Computed properties of MgAg2SiTe3S (Cm)

MgAg2SiTe3S was modelled from MgAg2SiTe4 (I-42m; itself a constructed crystal) by replacing 25% of the Te by S in an ordered pattern.

Structure relaxed by r2SCAN in the program VASP. Also run on that structure: the hybrid HSE06 (VASP). Relaxed separately: PBEsol (VASP).

Computing times, on virtual CPUs of a shared Intel Xeon server
Method | k-points | One run
r2SCAN (VASP) | 6×6×6 | 5.7 min on 2 CPUs
PBEsol (VASP) | 6×6×6 | 5.2 min on 1 CPU
r2SCAN+D4 (VASP) | 6×6×6 | 8 min on 2 CPUs
mTASK (VASP) | 6×6×6 | 5.1 min on 2 CPUs
HSE06 (VASP) | 3×3×3 | 4.3 min on 8 CPUs
One run is the wall time to compute the 8-atom cell from scratch, at fixed geometry with those k-points, plus any analysis of its bands, orbitals and charges, which differs between methods. Semilocal runs correct the energies, forces and stresses of HSE06 (VASP) for a coarse k-mesh, and a single run's time leaves them out.

Spin-orbit coupling is left out of the properties listed below, though the crystal holds Te. The formation energy's elemental references include the S8 molecule. The HSE06 k-mesh is coarse, which can put its gap about 0.05 eV off.

Property | Method and value
Band gap (eV) | r2SCAN gives 1.00, HSE06 gives 1.44, PBEsol gives 0.64
Formation energy (eV/atom) | r2SCAN gives −0.421, PBEsol gives −0.309
Volume per atom (Å³) | r2SCAN gives 28.53, PBEsol gives 27.75
Bulk modulus (GPa) | r2SCAN gives 46, PBEsol gives 49
Harmonic-mean electron mass (m_e) | r2SCAN gives 0.174, HSE06 gives 0.177, PBEsol gives 0.124

In r2SCAN the gap is indirect; the valence edge is mainly Te p and Ag d. mTASK in the program VASP disagrees on the band gap, giving 2.03 eV.

At 0 K, PBEsol finds no imaginary vibration at the zone centre. Its r2SCAN energy of mixing from MgAg2SiTe4 and MgAg2SiS4 in the I-42m structure is +21 meV/atom.

The crystal is monoclinic (Cm). Its primitive cell in fractional coordinates:
a, b, c = 7.435, 7.553, 7.544 Å; α, β, γ = 132.47°, 132.08°, 69.25°
Mg 0.0035 0.9733 0
Si 0.4765 0.5123 0
Ag 0.2386 0.7283 0.447
Ag 0.7916 0.2814 0.553
S 0.1657 0.6191 0
Te 0.384 0.3843 0.535
Te 0.5912 0.1521 0
Te 0.8489 0.8493 0.465